Relaxed structures from a DFT study of a C dangling bond (backed by three Si, a C adatom over a second-layer C) near the interface of nitrided SiO2 on the polar faces of 4H-SiC

They can include metastable forms and reference structures, such as a clean host or a free molecule. Learned potentials proposed many of the starting structures, and made any amorphous part.

A reaction's end (C83H4N13O62Si122, charge +1), relaxed in r2SCAN:
284
Lattice="11.0972 0 0 -0.4268 11.089 0 -0.4669 -0.38 26.8402" pbc="T T T"
C 7.983 0.7 0.547
C 2.025 2.058 0.716
C 3.284 7.287 0.695
C 0.207 7.947 0.686
C 10.127 2.939 0.798
C 6.34 6.514 0.756
N 5.003 1.378 0.927
C 1.213 5.057 0.867
N 8.373 8.785 0.89
N 5.404 9.566 0.869
N 2.447 10.25 0.945
N 10.541 10.97 0.901
N 7.093 3.607 0.975
N 4.192 4.284 0.977
N 9.249 5.823 1.01
Si 9.727 1.135 1.307
Si 6.679 1.902 1.35
Si 5.026 7.852 1.277
Si 1.992 8.55 1.33
Si 10.045 9.288 1.293
Si 7.102 10.007 1.252
Si 1.575 0.325 1.359
Si 3.755 2.588 1.361
Si 0.762 3.331 1.425
Si 8.776 4.135 1.43
Si 5.84 4.777 1.435
Si 2.943 5.514 1.426
Si 8.048 7.075 1.403
Si 4.137 10.758 1.359
Si -0.16 6.249 1.465
C 9.682 1.134 3.217
C 6.708 1.857 3.246
C 4.992 7.772 3.199
C 1.99 8.497 3.232
C 10.124 9.239 3.213
C 7.128 10.029 3.187
C 1.576 0.379 3.253
C 3.71 2.592 3.262
C 0.743 3.334 3.296
C 8.83 4.088 3.302
C 5.854 4.828 3.306
C 2.88 5.563 3.297
C -0.121 6.287 3.32
C 7.979 7.056 3.282
C 4.14 10.734 3.251
Si 8.836 10.488 3.843
Si 6.275 0.14 3.873
Si 3.285 0.87 3.889
Si 0.298 1.605 3.884
Si 8.405 2.353 3.887
Si 5.423 3.089 3.897
Si 2.451 3.829 3.912
Si 10.546 4.561 3.922
Si 7.556 5.328 3.92
Si 4.58 6.063 3.902
Si 1.589 6.786 3.905
Si 9.689 7.538 3.904
Si 6.698 8.297 3.855
Si 3.709 9.006 3.858
Si 0.72 9.74 3.871
C 6.274 0.138 5.78
C 3.288 0.875 5.79
C 0.298 1.609 5.784
C 8.41 2.352 5.787
C 5.427 3.093 5.793
C 2.444 3.835 5.803
C 10.547 4.569 5.808
C 7.557 5.323 5.807
C 4.576 6.063 5.796
C 1.585 6.792 5.801
C 9.688 7.537 5.797
C 6.694 8.283 5.769
C 3.71 9.005 5.771
C 0.726 9.74 5.776
C 8.835 10.483 5.758
Si 1.58 0.375 6.397
Si 9.688 1.114 6.393
Si 6.704 1.86 6.407
Si 3.722 2.6 6.41
Si 0.734 3.336 6.408
Si 8.833 4.083 6.406
Si 5.849 4.824 6.413
Si 2.871 5.564 6.414
Si -0.127 6.303 6.41
Si 7.977 7.051 6.41
Si 4.993 7.785 6.408
Si 2.007 8.516 6.412
Si 10.116 9.26 6.403
Si 7.127 9.999 6.397
Si 4.14 10.73 6.402
C 1.584 0.374 8.291
C 9.689 1.113 8.285
C 6.703 1.865 8.303
C 3.724 2.604 8.302
C 0.734 3.34 8.302
C 8.83 4.088 8.292
C 5.846 4.824 8.309
C 2.87 5.564 8.305
C -0.131 6.308 8.299
C 7.979 7.048 8.31
C 4.991 7.781 8.306
C 2.004 8.516 8.317
C 10.117 9.264 8.304
C 7.125 9.997 8.298
C 4.138 10.729 8.307
Si -0.119 -0.104 8.927
Si 7.981 0.631 8.923
Si 4.996 1.367 8.928
Si 2.024 2.091 8.903
Si 10.102 2.844 8.883
Si 7.126 3.594 8.925
Si 4.144 4.33 8.94
Si 1.159 5.087 8.905
Si 9.264 5.81 8.926
Si 6.269 6.551 8.935
Si 3.287 7.286 8.944
Si 0.292 8.028 8.94
Si 8.41 8.776 8.931
Si 5.419 9.498 8.937
Si 2.431 10.239 8.943
C -0.112 -0.094 10.84
C 7.981 0.637 10.826
C 4.992 1.367 10.83
C 2.028 2.087 10.793
C 10.102 2.846 10.759
C 7.131 3.6 10.826
C 1.158 5.093 10.795
C 9.267 5.809 10.836
C 6.271 6.55 10.838
C 8.411 8.785 10.832
C 5.411 9.489 10.845
C 4.146 4.333 10.856
C 3.278 7.281 10.857
C 0.28 8.028 10.854
C 2.426 10.233 10.861
Si 0.728 3.339 11.249
Si 9.696 1.137 11.419
Si 6.698 1.877 11.436
Si 3.717 2.601 11.446
Si 8.848 4.074 11.421
Si 7.983 7.057 11.433
Si 1.592 0.385 11.486
Si 5.864 4.83 11.472
Si 2.854 5.558 11.472
Si -0.127 6.298 11.472
Si 4.985 7.759 11.489
Si 1.984 8.501 11.482
Si 10.113 9.284 11.47
Si 7.115 10.002 11.45
Si 4.141 10.729 11.459
C 0.737 3.334 13.036
C 9.698 1.16 13.323
C 6.688 1.888 13.31
C 8.869 4.058 13.346
C 7.989 7.069 13.301
C 7.101 10.013 13.342
C 3.716 2.603 13.362
C 5.899 4.84 13.393
C 2.84 5.538 13.413
C -0.132 6.293 13.431
C 4.966 7.734 13.418
C 1.968 8.487 13.37
C 10.106 9.322 13.385
C 4.135 10.719 13.354
C 1.603 0.395 13.488
Si 2.366 3.791 13.838
Si 0.311 1.689 13.857
Si 8.395 2.36 13.938
Si 10.603 4.512 13.86
Si 7.64 5.352 13.928
Si 3.682 8.992 13.937
Si 6.253 0.165 13.955
Si 3.342 0.885 14.019
Si 5.447 3.135 14.002
Si 9.655 7.609 13.964
Si 6.691 8.273 13.979
Si 8.785 10.54 13.954
Si 4.568 5.985 14.065
Si 1.572 6.75 14.094
Si 0.714 9.723 14.08
C 0.72 3.333 14.721
O 7.959 5.453 15.535
H 6.705 8.264 15.459
O 3.637 0.984 15.638
O 8.395 2.191 15.572
O 3.482 8.962 15.558
O 8.553 10.743 15.585
N 6.3 0.417 15.694
O 4.547 5.681 15.698
N 9.491 7.786 15.671
N 5.38 3.111 15.755
N 0.729 9.426 15.823
N 1.65 6.802 15.862
Si 7.92 0.754 16.213
Si 5.06 1.472 16.31
Si 2.136 8.449 16.31
Si 9.003 6.315 16.431
O 10.393 5.44 16.622
Si 5.018 4.503 16.747
Si -0.631 8.775 16.712
Si 0.626 6.247 17.176
O 6.139 5.183 17.705
O 0.024 7.668 17.714
O 7.904 0.861 17.786
O 3.923 3.934 17.837
O 8.27 6.731 17.773
O 2.585 8.44 17.832
O 9.746 9.677 17.84
O 4.914 1.526 17.92
H 9.79 3.189 17.87
H 10.071 3.008 18.533
Si 6.904 6.339 18.539
O 1.16 5.647 18.601
O 6.012 7.683 18.686
O 0.331 0.605 18.805
Si 4.006 2.597 18.775
O 2.532 1.984 18.988
Si 10.029 10.462 19.228
Si 7.635 0.392 19.306
Si 2.492 8.845 19.384
O 6.051 10.337 19.353
O 2.128 10.418 19.428
Si 1.747 0.726 19.59
O 9.034 -0.21 19.801
Si 5.569 8.824 19.755
O 7.446 5.782 19.943
Si 0.691 6.362 20.033
O 3.978 8.732 19.988
O 10.15 6.205 20.118
O 1.443 7.822 20.09
O 7.423 1.748 20.153
O 4.648 2.828 20.226
O -0.366 9.79 20.562
Si 8.816 5.519 20.774
O 8.942 3.895 20.918
O 1.399 0.861 21.179
O 6.252 8.422 21.154
Si 7.927 2.709 21.373
O 1.203 5.639 21.392
Si 5.134 2.62 21.755
Si 0.209 10.658 21.837
O 6.555 3.383 21.932
O 5.434 1.072 22.149
O 8.573 6.176 22.219
O 7.589 10.421 22.159
O 8.658 1.823 22.517
Si 6.604 9.199 22.514
O 10.522 0.015 22.782
O 3.981 3.119 22.754
O 1.27 9.895 22.796
Si 8.97 0.311 23.011
Si 1.297 5.775 22.999
O 5.295 9.803 23.234
O 2.349 6.918 23.442
Si 5.274 0.233 23.527
Si 7.728 6.619 23.503
O 7.329 8.172 23.485
O 1.831 4.368 23.558
O 6.4 5.707 23.665
O -0.098 6.122 23.728
O 3.715 0.226 23.867
Si 3.186 3.658 24.044
Si 2.037 10.352 24.158
O 8.619 -0.005 24.577
O 4.59 7.314 24.701
O 6.138 0.857 24.77
O 4.204 4.675 24.784
Si 5.299 5.858 24.829
O 8.637 6.529 24.815
Si 2.993 7.52 24.789
O 2.575 9.055 24.934
O 1.504 0.125 25.125
O 2.651 2.529 25.073
Si 10.128 6.046 25.092
O -0.056 2.152 25.207
O 8.267 2.359 25.348
Si 7.597 0.858 25.509
O 9.983 4.464 25.462
Si 1.422 1.647 25.677
Si 9.732 2.906 25.816
O 2.524 6.697 26.119
O -0.285 7.14 26.119
O 6.135 5.858 26.208
H 0.791 4.682 26.617

A reaction's end (C83H4N13O62Si122, charge +1), relaxed in r2SCAN:
284
Lattice="11.0972 0 0 -0.4268 11.089 0 -0.4669 -0.38 26.8402" pbc="T T T"
C 7.992 0.701 0.553
C 2.026 2.06 0.725
C 3.289 7.289 0.701
C 0.211 7.949 0.693
C 10.13 2.941 0.805
C 6.341 6.517 0.761
N 5.007 1.378 0.928
C 1.217 5.059 0.87
N 8.377 8.786 0.89
N 5.407 9.567 0.87
N 2.451 10.251 0.944
N 10.546 10.972 0.902
N 7.096 3.609 0.975
N 4.194 4.285 0.975
N 9.252 5.825 1.008
Si 9.733 1.136 1.319
Si 5.029 7.854 1.289
Si 1.996 8.552 1.338
Si 10.048 9.289 1.302
Si 7.106 10.005 1.262
Si 1.578 0.323 1.371
Si 6.682 1.904 1.359
Si 3.76 2.59 1.37
Si 0.764 3.335 1.436
Si 8.777 4.138 1.439
Si 5.843 4.777 1.441
Si 2.946 5.515 1.433
Si 8.051 7.077 1.408
Si 4.141 10.759 1.368
Si -0.157 6.251 1.473
C 9.686 1.134 3.22
C 6.712 1.857 3.248
C 4.995 7.774 3.204
C 1.995 8.498 3.234
C 10.127 9.239 3.215
C 7.131 10.029 3.19
C 1.58 0.378 3.257
C 3.715 2.592 3.265
C 0.747 3.335 3.3
C 8.833 4.089 3.304
C 5.857 4.829 3.307
C 2.884 5.564 3.299
C -0.118 6.288 3.322
C 7.982 7.057 3.283
C 4.144 10.734 3.254
Si 6.278 0.14 3.882
Si 3.289 0.87 3.896
Si 0.302 1.605 3.891
Si 8.409 2.354 3.894
Si 5.428 3.09 3.904
Si 2.455 3.829 3.918
Si 10.548 4.562 3.928
Si 7.558 5.329 3.926
Si 4.585 6.063 3.909
Si 1.593 6.787 3.912
Si 9.691 7.539 3.909
Si 6.701 8.298 3.864
Si 3.712 9.007 3.868
Si 0.724 9.738 3.878
Si 8.839 10.487 3.85
C 6.278 0.138 5.785
C 3.292 0.874 5.792
C 0.302 1.607 5.783
C 8.414 2.351 5.788
C 5.434 3.094 5.793
C 2.449 3.835 5.802
C 10.55 4.569 5.807
C 7.559 5.325 5.807
C 4.582 6.064 5.798
C 1.589 6.791 5.803
C 9.69 7.537 5.797
C 6.697 8.283 5.774
C 3.713 9.004 5.777
C 0.729 9.736 5.777
C 8.838 10.48 5.758
Si 1.583 0.371 6.4
Si 9.691 1.11 6.395
Si 6.709 1.86 6.417
Si 3.729 2.6 6.413
Si 0.738 3.335 6.411
Si 8.835 4.084 6.409
Si 5.854 4.824 6.422
Si 2.878 5.564 6.417
Si -0.126 6.304 6.412
Si 7.981 7.05 6.419
Si 4.996 7.784 6.418
Si 2.01 8.514 6.422
Si 10.119 9.258 6.412
Si 7.13 9.999 6.406
Si 4.143 10.729 6.413
C 1.586 0.366 8.284
C 9.692 1.106 8.278
C 6.708 1.863 8.31
C 3.734 2.604 8.295
C 0.738 3.338 8.295
C 8.83 4.09 8.284
C 5.85 4.823 8.314
C 2.88 5.564 8.3
C -0.131 6.31 8.292
C 7.983 7.046 8.315
C 4.995 7.779 8.314
C 2.008 8.513 8.324
C 10.121 9.261 8.309
C 7.129 9.996 8.305
C 4.141 10.728 8.314
Si -0.115 -0.104 8.934
Si 7.988 0.63 8.934
Si 4.999 1.367 8.939
Si 2.036 2.081 8.89
Si 10.096 2.839 8.87
Si 7.133 3.594 8.936
Si 4.146 4.328 8.948
Si 1.165 5.096 8.893
Si 9.269 5.807 8.933
Si 6.274 6.548 8.944
Si 8.414 8.773 8.939
Si 5.422 9.497 8.946
Si 3.29 7.281 8.957
Si 0.294 8.023 8.951
Si 2.432 10.237 8.954
C 10.089 2.838 10.724
C -0.107 -0.095 10.845
C 7.99 0.635 10.836
C 4.994 1.368 10.84
C 2.046 2.071 10.757
C 7.14 3.599 10.835
C 1.167 5.107 10.76
C 9.273 5.803 10.84
C 6.277 6.548 10.845
C 8.417 8.781 10.838
C 4.148 4.33 10.863
C 3.281 7.273 10.87
C 0.282 8.02 10.866
C 5.416 9.487 10.852
C 2.425 10.231 10.872
Si 0.734 3.336 11.16
Si 9.711 1.146 11.438
Si 6.702 1.875 11.441
Si 8.867 4.067 11.439
Si 7.992 7.05 11.44
Si 1.591 0.396 11.501
Si 3.707 2.602 11.463
Si 5.867 4.825 11.478
Si 2.847 5.544 11.491
Si -0.119 6.279 11.489
Si 4.988 7.755 11.494
Si 1.986 8.498 11.491
Si 10.12 9.282 11.477
Si 7.122 10.001 11.455
Si 4.141 10.729 11.464
C 0.738 3.33 12.889
C 9.727 1.173 13.343
C 6.687 1.886 13.317
C 8 7.06 13.311
C 7.114 10.01 13.347
C 3.691 2.613 13.384
C 8.902 4.054 13.366
C 5.905 4.835 13.402
C 2.828 5.507 13.44
C 4.971 7.728 13.423
C 1.969 8.489 13.385
C 10.115 9.314 13.394
C 4.137 10.716 13.363
C 1.592 0.419 13.504
C -0.127 6.256 13.453
Si 6.259 0.158 13.94
Si 0.357 1.837 13.904
Si 8.41 2.362 13.93
Si 2.218 3.742 13.896
Si -0.376 4.389 13.903
Si 7.664 5.334 13.93
Si 3.687 8.987 13.936
Si 8.809 10.554 13.947
Si 3.332 0.889 14.01
Si 5.426 3.13 13.985
Si 9.678 7.585 13.96
Si 6.702 8.266 13.979
Si 4.555 5.972 14.052
Si 1.567 6.737 14.087
Si 0.718 9.748 14.075
C 0.734 3.304 15.205
H 6.714 8.261 15.461
O 8.39 2.193 15.575
O 7.945 5.454 15.554
O 3.492 8.952 15.566
O 8.564 10.736 15.59
N 6.306 0.403 15.694
O 3.632 0.978 15.652
O 4.56 5.693 15.707
N 9.509 7.778 15.68
N 5.379 3.104 15.765
N 0.738 9.443 15.836
N 1.63 6.804 15.877
Si 7.93 0.751 16.19
Si 5.07 1.456 16.273
H 0.686 3.301 16.298
Si 2.136 8.446 16.294
Si 8.983 6.325 16.438
Si 5.04 4.512 16.715
O 10.354 5.451 16.727
Si -0.623 8.781 16.701
Si 0.605 6.275 17.187
O 6.122 5.159 17.742
O 0.025 7.701 17.746
O 7.918 0.862 17.773
O 3.926 3.933 17.846
O 8.22 6.779 17.762
O 2.595 8.433 17.828
O 9.755 9.705 17.835
O 4.908 1.49 17.914
H 1.839 2.447 18.206
Si 6.876 6.355 18.534
O 1.159 5.664 18.618
Si 4.102 2.61 18.738
O 5.946 7.673 18.693
O 0.301 0.675 18.788
O 2.443 2.025 18.843
Si 9.993 10.496 19.206
Si 7.61 0.394 19.276
O 6.038 10.332 19.331
Si 2.491 8.839 19.364
O 2.156 10.453 19.357
Si 1.692 0.655 19.596
O 9.016 -0.178 19.808
Si 5.547 8.829 19.756
O 7.427 5.827 19.949
Si 0.673 6.391 20.036
O 3.955 8.771 20.016
O 7.357 1.75 20.113
O 10.134 6.224 20.122
O 1.42 7.863 20.097
O 4.479 2.669 20.267
O -0.33 9.891 20.537
O 8.899 3.891 20.845
Si 8.796 5.526 20.761
O 1.454 0.911 21.165
O 6.239 8.441 21.152
Si 7.869 2.726 21.318
O 1.191 5.666 21.392
Si 5.092 2.588 21.786
O 6.48 3.415 21.83
Si 0.205 10.726 21.855
O 7.61 10.414 22.149
O 5.459 1.068 22.191
O 8.573 6.123 22.232
O 8.57 1.851 22.487
Si 6.618 9.198 22.516
O 10.507 0.138 22.738
O 3.948 3.104 22.768
O 1.25 9.947 22.799
Si 8.937 0.355 22.998
Si 1.283 5.79 23.005
O 5.324 9.803 23.263
O 2.342 6.925 23.441
O 1.815 4.375 23.546
Si 7.73 6.598 23.509
O 7.354 8.156 23.458
Si 5.287 0.223 23.57
O 6.393 5.699 23.666
O -0.11 6.137 23.73
O 3.72 0.222 23.871
Si 3.162 3.669 24.06
Si 2.033 10.365 24.176
O 8.61 0.018 24.558
O 4.588 7.321 24.677
O 6.136 0.861 24.805
O 4.192 4.686 24.773
Si 5.292 5.866 24.831
O 8.631 6.522 24.824
Si 2.991 7.521 24.791
O 2.562 9.055 24.923
O 1.497 0.136 25.13
O 2.635 2.535 25.079
Si 10.127 6.05 25.106
O -0.061 2.153 25.21
O 8.271 2.366 25.349
Si 7.604 0.865 25.534
O 9.991 4.465 25.456
Si 1.412 1.655 25.7
Si 9.733 2.912 25.831
O 2.534 6.7 26.119
O -0.284 7.148 26.119
O 6.123 5.869 26.207
H 0.794 4.684 26.62

A reaction's end (C83H4N13O62Si122, charge +1), relaxed in r2SCAN:
284
Lattice="11.0972 0 0 -0.4268 11.089 0 -0.4669 -0.38 26.8402" pbc="T T T"
C 7.972 0.709 0.556
C 2.013 2.067 0.725
C 3.272 7.296 0.704
C 0.195 7.956 0.696
C 10.115 2.948 0.808
C 6.327 6.524 0.767
N 4.991 1.387 0.937
C 1.2 5.066 0.877
N 8.36 8.795 0.901
N 5.391 9.576 0.879
N 10.529 10.98 0.912
N 7.08 3.617 0.985
N 4.178 4.293 0.987
N 9.236 5.833 1.021
N 2.435 10.259 0.955
Si 9.715 1.144 1.318
Si 5.013 7.862 1.287
Si 1.979 8.56 1.34
Si 10.032 9.297 1.304
Si 7.089 10.017 1.262
Si 1.562 0.334 1.37
Si 6.667 1.911 1.359
Si 3.742 2.597 1.372
Si 0.749 3.34 1.435
Si 8.763 4.144 1.44
Si 5.827 4.786 1.446
Si 2.929 5.524 1.436
Si 8.035 7.085 1.414
Si 4.124 10.768 1.37
Si -0.173 6.258 1.476
C 9.669 1.144 3.227
C 4.978 7.782 3.208
C 1.977 8.507 3.242
C 10.111 9.249 3.224
C 7.114 10.039 3.197
C 1.562 0.389 3.264
C 6.694 1.867 3.256
C 3.696 2.601 3.273
C 0.73 3.343 3.307
C 8.817 4.097 3.312
C 5.84 4.837 3.317
C 2.866 5.573 3.308
C -0.134 6.296 3.33
C 7.965 7.066 3.293
C 4.126 10.744 3.261
Si 6.261 0.15 3.884
Si 3.271 0.88 3.901
Si 0.285 1.615 3.896
Si 8.392 2.363 3.897
Si 5.408 3.098 3.909
Si 2.437 3.838 3.924
Si 10.532 4.57 3.932
Si 7.542 5.337 3.93
Si 4.566 6.073 3.913
Si 1.576 6.796 3.915
Si 9.676 7.548 3.914
Si 6.683 8.308 3.865
Si 3.695 9.016 3.868
Si 0.707 9.751 3.883
Si 8.822 10.498 3.853
C 6.26 0.148 5.789
C 3.273 0.885 5.803
C 0.284 1.62 5.796
C 8.395 2.362 5.797
C 5.411 3.102 5.806
C 2.43 3.845 5.815
C 10.533 4.579 5.819
C 7.542 5.333 5.817
C 4.561 6.074 5.806
C 1.572 6.802 5.811
C 9.674 7.548 5.807
C 6.678 8.294 5.779
C 3.696 9.015 5.781
C 0.713 9.752 5.79
C 8.82 10.495 5.767
Si 1.567 0.388 6.414
Si 9.674 1.125 6.404
Si 6.689 1.868 6.418
Si 3.705 2.609 6.427
Si 0.719 3.346 6.421
Si 8.818 4.092 6.415
Si 5.832 4.835 6.422
Si 2.856 5.574 6.425
Si -0.141 6.314 6.418
Si 7.961 7.063 6.417
Si 4.977 7.796 6.419
Si 1.995 8.526 6.423
Si 10.101 9.273 6.412
Si 7.112 10.011 6.408
Si 4.126 10.739 6.414
C 1.57 0.389 8.31
C 9.676 1.125 8.296
C 6.688 1.871 8.314
C 3.705 2.613 8.321
C 0.718 3.352 8.315
C 8.813 4.097 8.301
C 5.826 4.835 8.316
C 2.854 5.573 8.316
C -0.144 6.32 8.308
C 7.961 7.062 8.315
C 4.973 7.79 8.318
C 1.994 8.526 8.328
C 10.102 9.278 8.311
C 7.112 10.011 8.31
C 4.126 10.738 8.316
Si -0.133 -0.089 8.943
Si 7.973 0.644 8.942
Si 4.98 1.375 8.942
Si 2.001 2.107 8.933
Si 10.09 2.854 8.895
Si 7.103 3.603 8.924
Si 1.146 5.096 8.918
Si 9.245 5.825 8.92
Si 6.252 6.56 8.942
Si 0.279 8.046 8.938
Si 8.395 8.789 8.938
Si 5.406 9.507 8.948
Si 4.124 4.34 8.956
Si 3.271 7.29 8.964
Si 2.419 10.25 8.956
C 4.978 1.373 10.839
C 1.998 2.109 10.836
C 10.082 2.861 10.772
C 7.096 3.608 10.822
C 1.14 5.108 10.809
C 9.244 5.827 10.827
C 6.253 6.558 10.843
C 8.398 8.798 10.837
C -0.123 -0.078 10.852
C 7.981 0.652 10.851
C 4.124 4.34 10.869
C 3.261 7.276 10.882
C 0.268 8.058 10.851
C 5.404 9.494 10.854
C 2.417 10.242 10.869
Si 0.696 3.366 11.309
Si 6.682 1.881 11.448
Si 8.805 4.085 11.377
Si -0.143 6.336 11.425
Si 7.959 7.074 11.433
Si 1.58 0.39 11.514
Si 9.703 1.156 11.466
Si 3.703 2.609 11.474
Si 5.835 4.841 11.481
Si 2.834 5.546 11.522
Si 4.969 7.765 11.503
Si 1.977 8.513 11.492
Si 10.096 9.306 11.478
Si 7.106 10.015 11.465
Si 4.134 10.733 11.466
C 0.66 3.403 13.138
C 6.686 1.899 13.32
C 8.802 4.089 13.312
C 7.962 7.088 13.301
C 9.741 1.19 13.38
C 3.704 2.598 13.361
C 5.866 4.848 13.4
C -0.166 6.353 13.407
C 4.95 7.733 13.43
C 1.956 8.486 13.378
C 10.092 9.344 13.391
C 7.104 10.026 13.356
C 4.145 10.711 13.355
C 1.608 0.394 13.472
C 2.811 5.487 13.48
Si 10.509 4.605 13.577
Si 8.402 2.367 13.939
Si 7.59 5.377 13.921
Si 3.673 8.993 13.941
Si 6.257 0.173 13.963
Si 3.352 0.872 14.008
Si 0.411 1.761 14.006
Si 5.421 3.135 14.003
Si 2.295 3.685 14.001
Si 9.62 7.644 13.957
Si 6.671 8.29 13.988
Si 8.791 10.574 13.969
Si 4.535 5.981 14.088
Si 1.566 6.744 14.095
Si 0.705 9.739 14.078
C 1.311 2.743 15.456
O 7.947 5.444 15.521
H 6.695 8.272 15.469
O 3.671 0.941 15.629
O 8.398 2.225 15.579
O 3.469 8.965 15.563
O 8.56 10.761 15.604
N 6.319 0.429 15.704
O 4.553 5.694 15.725
N 9.481 7.772 15.668
N 5.364 3.113 15.76
N 0.709 9.428 15.825
H 0.575 3.445 15.87
N 1.629 6.808 15.861
Si 7.934 0.781 16.22
Si 5.068 1.47 16.312
H 1.799 2.236 16.282
Si 2.117 8.457 16.303
Si 9.009 6.286 16.41
O 10.411 5.403 16.577
Si 10.449 8.768 16.713
Si 5.015 4.502 16.759
Si 0.618 6.243 17.174
O 6.143 5.168 17.721
O -0.014 7.646 17.714
O 7.926 0.903 17.794
O 8.299 6.675 17.773
O 2.548 8.441 17.829
O 9.736 9.668 17.848
O 4.917 1.527 17.924
O 3.921 3.935 17.852
Si 6.918 6.33 18.537
O 1.143 5.641 18.602
O 6.044 7.689 18.663
O 0.334 0.6 18.797
Si 4.008 2.595 18.782
O 2.532 1.976 18.982
Si 10.025 10.461 19.229
Si 7.637 0.402 19.301
O 6.058 10.34 19.324
Si 2.49 8.843 19.381
O 2.131 10.416 19.445
Si 1.745 0.723 19.593
Si 5.58 8.827 19.729
O 9.034 -0.2 19.803
O 7.441 5.801 19.959
Si 0.684 6.362 20.038
O 3.988 8.721 19.953
O 10.145 6.209 20.129
O 1.444 7.819 20.091
O 7.408 1.744 20.162
O 4.638 2.822 20.238
O -0.369 9.793 20.564
Si 8.811 5.517 20.78
O 8.935 3.89 20.892
O 6.252 8.438 21.137
O 1.389 0.867 21.178
Si 7.922 2.711 21.372
O 1.196 5.642 21.399
Si 5.131 2.623 21.765
Si 0.202 10.663 21.84
O 6.552 3.388 21.934
O 5.432 1.076 22.16
O 8.573 6.146 22.237
O 7.582 10.431 22.161
O 8.656 1.832 22.519
Si 6.599 9.204 22.504
O 10.514 0.018 22.784
O 3.981 3.124 22.767
O 1.263 9.903 22.8
Si 8.963 0.319 23.015
Si 1.29 5.779 23.007
O 5.29 9.802 23.231
O 2.342 6.922 23.45
Si 5.27 0.231 23.533
Si 7.722 6.618 23.507
O 7.328 8.17 23.463
O 1.826 4.371 23.562
O 6.39 5.712 23.677
O -0.103 6.127 23.739
O 3.71 0.226 23.873
Si 3.18 3.663 24.053
Si 2.028 10.359 24.165
O 8.613 0.002 24.582
O 4.58 7.322 24.71
O 6.131 0.853 24.779
O 4.194 4.683 24.796
Si 5.289 5.867 24.84
O 8.629 6.544 24.823
Si 2.982 7.526 24.798
O 2.561 9.06 24.942
O 1.495 0.134 25.13
O 2.643 2.535 25.082
Si 10.119 6.055 25.101
O -0.066 2.162 25.217
O 8.257 2.364 25.356
Si 7.59 0.861 25.517
O 9.968 4.473 25.47
Si 1.413 1.656 25.686
Si 9.721 2.914 25.825
O 2.513 6.704 26.129
O -0.296 7.148 26.129
O 6.125 5.868 26.22
H 0.778 4.691 26.627
